Relaxed structures: Pm-3m NbIr3(100) on P63mc MgTe(10-10)

7 cells of NbIr3(100) on 3 of MgTe(10-10), with [012] along [1-21-3]; the film is strained by +0.4% and −4.4% in the plane and +1.6% along its normal. The learned potential PET-MAD placed the film on the substrate, for up to three pairs of terminations. DFT then relaxed up to 6 Å on each side of the interface, with the rest of the substrate held and the rest of the film rigid, and the same atoms of each slab alone.

The interface (63 Ir, 30 Mg, 21 Nb and 30 Te atoms), relaxed in r2SCAN+rVV10:
144
Lattice="4.5544 7.4361 0 -9.1088 7.4361 0 0 0 43.2" pbc="T T F"
Te -4.556 4.424 7.242
Te -0.002 4.424 7.242
Te -4.556 11.861 7.242
Mg -4.553 6.939 8.101
Mg 0.001 6.939 8.101
Mg -4.553 14.375 8.101
Mg -2.278 3.749 8.665
Mg 2.276 3.749 8.665
Mg -2.278 11.185 8.665
Te -6.829 8.317 8.799
Te -2.275 8.317 8.799
Te 2.28 8.317 8.799
Te -2.277 4.636 11.369
Te 2.277 4.636 11.369
Te -2.277 12.072 11.369
Mg -6.833 7.42 11.46
Mg -2.279 7.42 11.46
Mg 2.276 7.42 11.46
Te 0 0.947 12.714
Mg -4.554 3.738 12.714
Mg 0 3.738 12.714
Te -4.554 8.383 12.714
Te 0 8.383 12.714
Mg -4.554 11.174 12.714
Mg 0 0.02 15.344
Te -4.554 4.665 15.344
Te 0 4.665 15.344
Mg -4.554 7.456 15.344
Mg 0 7.456 15.344
Te -4.554 12.101 15.344
Mg -2.277 3.738 16.658
Mg 2.277 3.738 16.658
Te -6.832 8.383 16.658
Te -2.277 8.383 16.658
Te 2.277 8.383 16.658
Mg -2.277 11.174 16.658
Te -2.277 4.665 19.288
Te 2.277 4.665 19.288
Mg -6.832 7.456 19.288
Mg -2.277 7.456 19.288
Mg 2.277 7.456 19.288
Te -2.277 12.101 19.288
Mg -4.552 10.757 19.908
Mg -0.032 3.403 20.298
Mg 0.019 10.893 20.299
Te -4.559 8.234 20.74
Te -0.002 8.224 20.693
Te 0.024 0.722 21.002
Te -0.013 4.858 22.646
Te -4.325 4.729 22.736
Mg 0.099 0.737 24.323
Mg -2.075 4.037 24.428
Mg -3.572 6.689 24.536
Mg -0.544 6.655 24.63
Te -6.182 7.846 24.641
Mg -1.793 12.308 24.556
Mg 1.128 3.587 24.704
Te 1.892 8.655 24.668
Te -2.725 9.615 24.684
Te -5.051 12.741 24.671
Ir -7.762 6.556 26.534
Ir -0.634 2.342 26.552
Ir -2.542 5.493 26.649
Ir -5.133 5.987 26.64
Ir 3.268 7.108 26.56
Ir -1.881 8.098 26.63
Ir -4.505 8.677 26.598
Ir -7.139 9.246 26.601
Ir -3.843 11.319 26.581
Ir -3.248 2.888 26.655
Ir 2.613 4.428 26.667
Ir 0.005 4.972 26.696
Ir 0.675 7.609 26.726
Ir -1.237 10.773 26.681
Nb 0.362 0.722 28.438
Nb -1.593 3.891 28.509
Nb 1.665 6.013 28.506
Nb -3.532 7.09 28.509
Ir -6.148 7.613 28.523
Nb -0.288 9.204 28.547
Nb -5.503 10.277 28.475
Nb -2.244 12.385 28.478
Ir -4.813 12.96 28.518
Ir 1.014 3.35 28.565
Ir -4.194 4.442 28.57
Ir -0.941 6.573 28.616
Ir 2.345 8.68 28.557
Ir -2.914 9.74 28.557
Ir -0.613 2.302 30.538
Ir 2.644 4.423 30.537
Ir -2.57 5.491 30.548
Ir -5.175 6.032 30.54
Ir -7.774 6.559 30.532
Ir 3.294 7.086 30.538
Ir -4.516 8.681 30.537
Ir -7.121 9.204 30.526
Ir -1.271 10.818 30.546
Ir -3.867 11.344 30.529
Ir -3.213 2.841 30.553
Ir 0.04 4.956 30.551
Ir 0.691 7.618 30.561
Ir -1.92 8.15 30.555
Nb 0.363 0.714 32.474
Ir 1.011 3.368 32.516
Nb -1.588 3.901 32.474
Ir -4.194 4.431 32.516
Nb 1.665 6.026 32.474
Ir -0.941 6.555 32.516
Nb -3.54 7.088 32.474
Ir -6.146 7.617 32.516
Ir 2.312 8.68 32.516
Nb -0.287 9.213 32.474
Ir -2.893 9.742 32.516
Nb -5.492 10.275 32.474
Nb -2.239 12.399 32.474
Ir -4.845 12.929 32.516
Ir -0.614 2.304 34.49
Ir -3.216 2.836 34.498
Ir 2.639 4.429 34.49
Ir 0.037 4.961 34.498
Ir -2.566 5.491 34.49
Ir -5.168 6.023 34.498
Ir -7.771 6.553 34.49
Ir 3.29 7.085 34.498
Ir 0.687 7.615 34.49
Ir -1.915 8.148 34.498
Ir -4.518 8.678 34.49
Ir -7.12 9.21 34.498
Ir -1.265 10.802 34.49
Ir -3.867 11.335 34.498
Ir 1.015 3.368 36.404
Ir -4.19 4.43 36.404
Ir -0.937 6.555 36.404
Ir -6.142 7.617 36.404
Ir 2.316 8.68 36.404
Ir -2.889 9.742 36.404
Ir -4.84 12.929 36.404
Nb 0.365 0.713 36.451
Nb -1.587 3.9 36.451
Nb 1.666 6.024 36.451
Nb -3.539 7.087 36.451
Nb -0.285 9.211 36.451
Nb -5.49 10.273 36.451
Nb -2.237 12.398 36.451

The strained slab of Pm-3m NbIr3(100) alone (63 Ir and 21 Nb atoms), relaxed in r2SCAN+rVV10:
84
Lattice="4.5544 7.4361 0 -9.1088 7.4361 0 0 0 23.04" pbc="T T F"
Ir -0.488 2.563 6.635
Ir -3.091 3.094 6.624
Ir 2.765 4.688 6.635
Ir 0.163 5.219 6.624
Ir -2.44 5.75 6.635
Ir -5.042 6.281 6.624
Ir -7.645 6.812 6.635
Ir 3.416 7.343 6.624
Ir 0.813 7.875 6.635
Ir -1.789 8.406 6.624
Ir -4.392 8.937 6.635
Ir -6.994 9.468 6.624
Ir -1.139 11.061 6.635
Ir -3.741 11.593 6.624
Nb 0.488 0.97 8.425
Nb -1.464 4.157 8.425
Nb 1.789 6.281 8.425
Nb -3.416 7.344 8.425
Nb -0.163 9.468 8.425
Nb -5.368 10.53 8.425
Nb -2.115 12.655 8.425
Ir 1.139 3.626 8.54
Ir -4.066 4.688 8.54
Ir -0.813 6.812 8.54
Ir -6.018 7.875 8.54
Ir 2.44 8.937 8.54
Ir -2.765 9.999 8.54
Ir -4.717 13.186 8.54
Ir -0.488 2.563 10.494
Ir -3.091 3.094 10.494
Ir 2.765 4.688 10.494
Ir 0.162 5.219 10.494
Ir -2.44 5.75 10.494
Ir -5.043 6.281 10.494
Ir -7.645 6.812 10.494
Ir 3.415 7.343 10.494
Ir 0.813 7.875 10.494
Ir -1.79 8.406 10.494
Ir -4.392 8.937 10.494
Ir -6.995 9.468 10.494
Ir -1.139 11.061 10.494
Ir -3.741 11.593 10.494
Nb 0.489 0.971 12.429
Nb -1.462 4.158 12.429
Nb 1.791 6.282 12.429
Nb -3.414 7.345 12.429
Nb -0.161 9.469 12.429
Nb -5.366 10.531 12.429
Nb -2.113 12.656 12.429
Ir 1.137 3.625 12.471
Ir -4.068 4.687 12.471
Ir -0.815 6.812 12.471
Ir -6.02 7.874 12.471
Ir 2.438 8.936 12.471
Ir -2.767 9.999 12.471
Ir -4.719 13.185 12.471
Ir -0.488 2.561 14.445
Ir 2.765 4.685 14.445
Ir -2.44 5.747 14.445
Ir -7.645 6.81 14.445
Ir 0.813 7.872 14.445
Ir -4.392 8.934 14.445
Ir -1.139 11.059 14.445
Ir -3.09 3.093 14.453
Ir 0.163 5.217 14.453
Ir -5.042 6.279 14.453
Ir 3.416 7.342 14.453
Ir -1.789 8.404 14.453
Ir -6.994 9.466 14.453
Ir -3.741 11.591 14.453
Nb 0.491 0.969 16.406
Ir 1.141 3.624 16.359
Nb -1.461 4.156 16.406
Ir -4.064 4.687 16.359
Nb 1.792 6.281 16.406
Ir -0.811 6.811 16.359
Nb -3.413 7.343 16.406
Ir -6.016 7.874 16.359
Ir 2.442 8.936 16.359
Nb -0.159 9.468 16.406
Ir -2.763 9.998 16.359
Nb -5.364 10.53 16.406
Nb -2.111 12.655 16.406
Ir -4.714 13.185 16.359

The interface (63 Ir, 30 Mg, 21 Nb and 30 Te atoms), relaxed in r2SCAN+rVV10:
144
Lattice="4.5544 7.4361 0 -9.1088 7.4361 0 0 0 43.2" pbc="T T F"
Te -4.556 4.424 7.082
Te -0.002 4.424 7.082
Te -4.556 11.861 7.082
Mg -4.553 6.939 7.942
Mg 0.001 6.939 7.942
Mg -4.553 14.375 7.942
Mg -2.278 3.749 8.505
Mg 2.276 3.749 8.505
Mg -2.278 11.185 8.505
Te -6.829 8.317 8.639
Te -2.275 8.317 8.639
Te 2.28 8.317 8.639
Te -2.277 4.636 11.209
Te 2.277 4.636 11.209
Te -2.277 12.072 11.209
Mg -6.833 7.42 11.301
Mg -2.279 7.42 11.301
Mg 2.276 7.42 11.301
Te 0 0.947 12.554
Mg -4.554 3.738 12.554
Mg 0 3.738 12.554
Te -4.554 8.383 12.554
Te 0 8.383 12.554
Mg -4.554 11.174 12.554
Mg 0 0.02 15.184
Te -4.554 4.665 15.184
Te 0 4.665 15.184
Mg -4.554 7.456 15.184
Mg 0 7.456 15.184
Te -4.554 12.101 15.184
Mg -2.277 3.738 16.498
Mg 2.277 3.738 16.498
Te -6.832 8.383 16.498
Te -2.277 8.383 16.498
Te 2.277 8.383 16.498
Mg -2.277 11.174 16.498
Te -2.277 4.665 19.128
Te 2.277 4.665 19.128
Mg -6.832 7.456 19.128
Mg -2.277 7.456 19.128
Mg 2.277 7.456 19.128
Te -2.277 12.101 19.128
Mg 0.015 10.953 20.126
Mg -0.015 3.541 20.274
Mg -4.561 10.969 20.271
Te 0.06 8.271 20.533
Te 0.031 0.804 20.632
Te -4.518 8.25 20.601
Te -5.01 4.687 22.584
Te -0.602 5.097 22.647
Te -5.084 12.132 22.925
Mg 0.38 7.533 23.468
Mg -4.412 7.082 23.793
Mg -4.514 14.664 23.818
Te -1.929 1.76 23.941
Te -2.08 8.654 23.866
Mg 1.533 4.187 24.008
Te -6.7 8.762 23.991
Mg -2.659 11.387 23.988
Mg -2.843 4.457 24.148
Nb -5.202 12.002 26.14
Nb 0.552 2.298 26.314
Ir -2.022 2.95 26.346
Nb -1.223 5.593 26.3
Nb -6.522 6.66 26.294
Nb 1.958 7.63 26.307
Ir -0.685 8.23 26.276
Nb -0.168 10.933 26.333
Ir 1.323 4.998 26.439
Ir -3.922 6.086 26.357
Nb -3.321 8.804 26.366
Ir -5.876 9.363 26.413
Ir -2.683 11.494 26.511
Ir -4.581 14.531 26.482
Ir 0.915 9.282 28.245
Ir -1.032 1.326 28.296
Ir -0.381 3.965 28.268
Ir -2.97 4.495 28.29
Ir -5.554 5.065 28.322
Ir 0.278 6.646 28.276
Ir -2.313 7.162 28.273
Ir -4.926 7.7 28.292
Ir -7.52 8.234 28.314
Ir -1.675 9.811 28.286
Ir -4.293 10.371 28.338
Ir 2.889 6.088 28.353
Ir -6.889 10.864 28.35
Ir -3.614 13.026 28.42
Nb 0.613 2.397 30.302
Ir -1.995 2.913 30.288
Ir 1.25 5.047 30.293
Nb -1.352 5.569 30.302
Ir -3.943 6.109 30.29
Nb -6.553 6.636 30.322
Nb 1.899 7.699 30.304
Ir -0.697 8.227 30.285
Nb -3.297 8.761 30.301
Ir -5.899 9.286 30.312
Nb -0.028 10.885 30.303
Ir -2.637 11.411 30.312
Nb -5.251 11.946 30.325
Ir -4.604 14.619 30.317
Ir -1.02 1.326 32.269
Ir -0.369 3.981 32.257
Ir -2.972 4.513 32.269
Ir -5.574 5.044 32.257
Ir 2.884 6.106 32.257
Ir 0.281 6.638 32.269
Ir -2.32 7.168 32.257
Ir -4.924 7.7 32.269
Ir -7.525 8.231 32.257
Ir 0.933 9.293 32.257
Ir -1.671 9.824 32.269
Ir -4.272 10.355 32.257
Ir -6.876 10.887 32.269
Ir -3.622 13.011 32.269
Nb 0.608 2.389 34.302
Ir -1.996 2.917 34.255
Ir 1.257 5.041 34.255
Nb -1.344 5.576 34.302
Ir -3.948 6.104 34.255
Nb -6.549 6.638 34.302
Nb 1.909 7.7 34.302
Ir -0.694 8.228 34.255
Nb -3.296 8.763 34.302
Ir -5.899 9.291 34.255
Nb -0.043 10.887 34.302
Ir -2.646 11.415 34.255
Nb -5.248 11.95 34.302
Ir -4.598 14.602 34.255
Ir -1.017 1.323 36.133
Ir -0.367 3.98 36.119
Ir -2.969 4.51 36.133
Ir -5.572 5.042 36.119
Ir 2.887 6.104 36.119
Ir 0.284 6.635 36.133
Ir -2.318 7.167 36.119
Ir -4.921 7.697 36.133
Ir -7.523 8.229 36.119
Ir 0.935 9.291 36.119
Ir -1.668 9.822 36.133
Ir -4.27 10.354 36.119
Ir -6.873 10.884 36.133
Ir -3.62 13.009 36.133

The strained slab of Pm-3m NbIr3(100) alone (63 Ir and 21 Nb atoms), relaxed in r2SCAN+rVV10:
84
Lattice="4.5544 7.4361 0 -9.1088 7.4361 0 0 0 23.04" pbc="T T F"
Nb 0.62 2.378 6.603
Nb -1.331 5.565 6.603
Nb -6.536 6.627 6.603
Nb 1.922 7.689 6.603
Nb -3.283 8.752 6.603
Nb -0.03 10.877 6.603
Nb -5.235 11.939 6.603
Ir -1.982 2.909 6.693
Ir 1.271 5.034 6.693
Ir -3.934 6.096 6.693
Ir -0.681 8.22 6.693
Ir -5.886 9.283 6.693
Ir -2.632 11.407 6.693
Ir -4.584 14.594 6.693
Ir -1.006 1.316 8.594
Ir -0.355 3.971 8.582
Ir -2.958 4.503 8.594
Ir -5.56 5.034 8.582
Ir 2.898 6.096 8.582
Ir 0.295 6.627 8.594
Ir -2.307 7.158 8.582
Ir -4.91 7.689 8.594
Ir -7.512 8.22 8.582
Ir 0.946 9.283 8.582
Ir -1.656 9.814 8.594
Ir -4.259 10.345 8.582
Ir -6.861 10.876 8.594
Ir -3.608 13.001 8.594
Nb 0.62 2.378 10.582
Ir -1.982 2.909 10.571
Ir 1.271 5.034 10.571
Nb -1.331 5.565 10.582
Ir -3.934 6.096 10.571
Nb -6.536 6.627 10.582
Nb 1.922 7.689 10.582
Ir -0.681 8.22 10.571
Nb -3.283 8.752 10.582
Ir -5.886 9.283 10.571
Nb -0.03 10.877 10.582
Ir -2.633 11.407 10.571
Nb -5.235 11.939 10.582
Ir -4.585 14.594 10.571
Ir -1.007 1.316 12.539
Ir -0.355 3.971 12.526
Ir -2.958 4.503 12.539
Ir -5.56 5.033 12.526
Ir 2.898 6.096 12.526
Ir 0.295 6.627 12.539
Ir -2.307 7.158 12.526
Ir -4.91 7.69 12.539
Ir -7.512 8.22 12.526
Ir 0.946 9.283 12.526
Ir -1.657 9.814 12.539
Ir -4.259 10.345 12.526
Ir -6.862 10.877 12.539
Ir -3.609 13.001 12.539
Ir -1.982 2.907 14.524
Ir 1.271 5.031 14.524
Ir -3.934 6.093 14.524
Ir -0.681 8.218 14.524
Ir -5.886 9.28 14.524
Ir -2.633 11.405 14.524
Ir -4.585 14.592 14.524
Nb 0.621 2.378 14.572
Nb -1.331 5.566 14.572
Nb -6.536 6.628 14.572
Nb 1.923 7.69 14.572
Nb -3.282 8.752 14.572
Nb -0.029 10.877 14.572
Nb -5.234 11.939 14.572
Ir -1.004 1.313 16.403
Ir -0.353 3.97 16.388
Ir -2.956 4.5 16.403
Ir -5.558 5.032 16.388
Ir 2.9 6.094 16.388
Ir 0.297 6.625 16.403
Ir -2.305 7.157 16.388
Ir -4.908 7.687 16.403
Ir -7.51 8.219 16.388
Ir 0.948 9.281 16.388
Ir -1.655 9.812 16.403
Ir -4.257 10.343 16.388
Ir -6.86 10.874 16.403
Ir -3.607 12.998 16.403
